Relaxed structures: Im-3m Ta(110) on P2/c GdTaO4(010)

7 cells of Ta(110) on 2 of GdTaO4(010), with [1-13] along [001]; the film is strained by +4.1% and −2.7% in the plane and −0.1% along its normal. The learned potential PET-MAD placed the film on the substrate, for up to three pairs of terminations. DFT then relaxed up to 6 Å on each side of the interface, with the rest of the substrate held and the rest of the film rigid, and the same atoms of each slab alone.

The interface (Gd16O64Ta51), relaxed in r2SCAN+rVV10:
131
Lattice="0.6189 5.2896 0 -10.282 0 0 0 0 46.08" pbc="T T F"
O -6.265 2.881 7.131
O -1.125 2.881 7.131
O -8.229 5.063 7.129
O -3.088 5.063 7.129
Gd -4.988 1.325 8.086
Gd 0.153 1.325 8.086
Ta -7.25 3.969 8.235
Ta -2.109 3.969 8.235
O -8.621 2.725 8.973
O -3.481 2.725 8.973
O -5.875 5.21 8.976
O -0.734 5.21 8.976
O -8.889 0.063 9.781
O -3.748 0.063 9.781
O -6.227 2.581 9.782
O -1.086 2.581 9.782
Ta -7.557 1.322 10.469
Ta -2.416 1.322 10.469
Gd -4.677 3.968 10.82
Gd 0.464 3.968 10.82
O -6.375 0.508 11.653
O -1.234 0.508 11.653
O -8.741 2.136 11.651
O -3.6 2.136 11.651
O -6.066 3.185 12.544
O -0.925 3.185 12.544
O -8.429 4.75 12.544
O -3.288 4.75 12.544
Gd -4.986 1.322 13.37
Gd 0.155 1.322 13.37
Ta -7.247 3.967 13.764
Ta -2.106 3.967 13.764
O -8.581 2.689 14.481
O -3.44 2.689 14.481
O -5.913 5.245 14.481
O -0.772 5.245 14.481
O -8.891 0.045 15.155
O -3.75 0.045 15.155
O -6.223 2.6 15.155
O -1.082 2.6 15.155
Ta -7.557 1.322 15.873
Ta -2.416 1.322 15.873
Gd -4.677 3.967 16.266
Gd 0.464 3.967 16.266
O -6.375 0.54 17.093
O -1.234 0.54 17.093
O -8.738 2.105 17.093
O -3.597 2.105 17.093
O -6.066 3.185 18.006
O -0.925 3.185 18.006
O -8.429 4.75 18.006
O -3.288 4.75 18.006
Gd -4.986 1.322 18.832
Gd 0.155 1.322 18.832
Ta -7.247 3.967 19.226
Ta -2.106 3.967 19.226
O -8.581 2.689 19.943
O -3.44 2.689 19.943
O -5.913 5.245 19.943
O -0.772 5.245 19.943
O -8.891 0.045 20.617
O -3.75 0.045 20.617
O -6.223 2.6 20.617
O -1.082 2.6 20.617
Ta -7.557 1.322 21.335
Ta -2.416 1.322 21.335
Gd -4.677 3.967 21.728
Gd 0.464 3.967 21.728
O -6.375 0.54 22.554
O -1.234 0.54 22.554
O -8.738 2.105 22.554
O -3.597 2.105 22.554
O -6.069 3.195 23.432
O -0.911 3.228 23.492
O -8.466 4.705 23.48
O -3.289 4.737 23.498
Gd -10.116 1.313 24.278
Gd -4.983 1.344 24.305
Ta -7.242 3.933 24.686
Ta -2.085 4.009 24.721
O -8.584 2.619 25.448
O -3.381 2.681 25.434
O -5.951 5.273 25.352
O -0.729 5.279 25.513
O -1.024 2.607 26.04
O -6.214 2.65 26.001
O -8.903 0.004 26.06
O -3.726 0.082 26.082
Ta -7.583 1.27 26.816
Ta -2.322 1.381 26.842
Gd -4.667 4.011 26.981
Gd -9.789 3.924 27.092
O -5.98 0.771 27.742
O -3.435 2.347 28.135
O -8.11 2.667 28.078
O -2.084 0.029 28.369
Ta -9.12 1.369 29.648
Ta -1.703 1.982 29.648
Ta -6.229 0.432 29.708
Ta -7.496 3.725 29.75
Ta -4.554 2.831 29.877
Ta -2.895 5.014 29.935
Ta -0.056 4.44 29.951
Ta -1.162 0.554 32.098
Ta -4.054 1.292 32.123
Ta -6.866 2.095 32.057
Ta -9.652 2.823 32.087
Ta -2.273 3.539 32.098
Ta -5.156 4.331 32.15
Ta -7.978 5.119 32.098
Ta -6.304 0.557 34.399
Ta -9.153 1.313 34.399
Ta -1.721 2.068 34.399
Ta -4.57 2.824 34.399
Ta -7.419 3.58 34.399
Ta 0.013 4.335 34.399
Ta -2.836 5.091 34.399
Ta -1.16 0.557 36.754
Ta -4.009 1.313 36.754
Ta -6.858 2.069 36.754
Ta -9.707 2.824 36.754
Ta -2.275 3.58 36.754
Ta -5.124 4.336 36.754
Ta -7.973 5.091 36.754
Ta -6.294 0.557 38.962
Ta -9.144 1.313 38.962
Ta -1.711 2.068 38.962
Ta -4.56 2.824 38.962
Ta -7.41 3.58 38.962
Ta 0.023 4.335 38.962
Ta -2.826 5.091 38.962

The strained slab of Im-3m Ta(110) alone (Ta35), relaxed in r2SCAN+rVV10:
35
Lattice="0.6189 5.2896 0 -10.282 0 0 0 0 22.4" pbc="T T F"
Ta -6.212 0.687 6.646
Ta -9.062 1.444 6.646
Ta -1.63 2.2 6.646
Ta -4.479 2.956 6.646
Ta -7.328 3.712 6.645
Ta 0.105 4.466 6.646
Ta -2.744 5.222 6.646
Ta -1.071 0.689 8.885
Ta -3.921 1.444 8.885
Ta -6.77 2.2 8.884
Ta -9.619 2.956 8.885
Ta -2.186 3.711 8.885
Ta -5.036 4.467 8.885
Ta -7.885 5.223 8.885
Ta -6.213 0.689 11.201
Ta -9.062 1.444 11.201
Ta -1.629 2.2 11.201
Ta -4.479 2.956 11.201
Ta -7.328 3.711 11.201
Ta 0.105 4.467 11.201
Ta -2.744 5.223 11.201
Ta -1.068 0.689 13.555
Ta -3.917 1.445 13.555
Ta -6.767 2.2 13.555
Ta -9.616 2.956 13.555
Ta -2.183 3.712 13.555
Ta -5.033 4.467 13.555
Ta -7.882 5.223 13.555
Ta -6.203 0.689 15.764
Ta -9.052 1.444 15.764
Ta -1.62 2.2 15.764
Ta -4.469 2.956 15.764
Ta -7.318 3.711 15.764
Ta 0.114 4.467 15.764
Ta -2.735 5.223 15.764
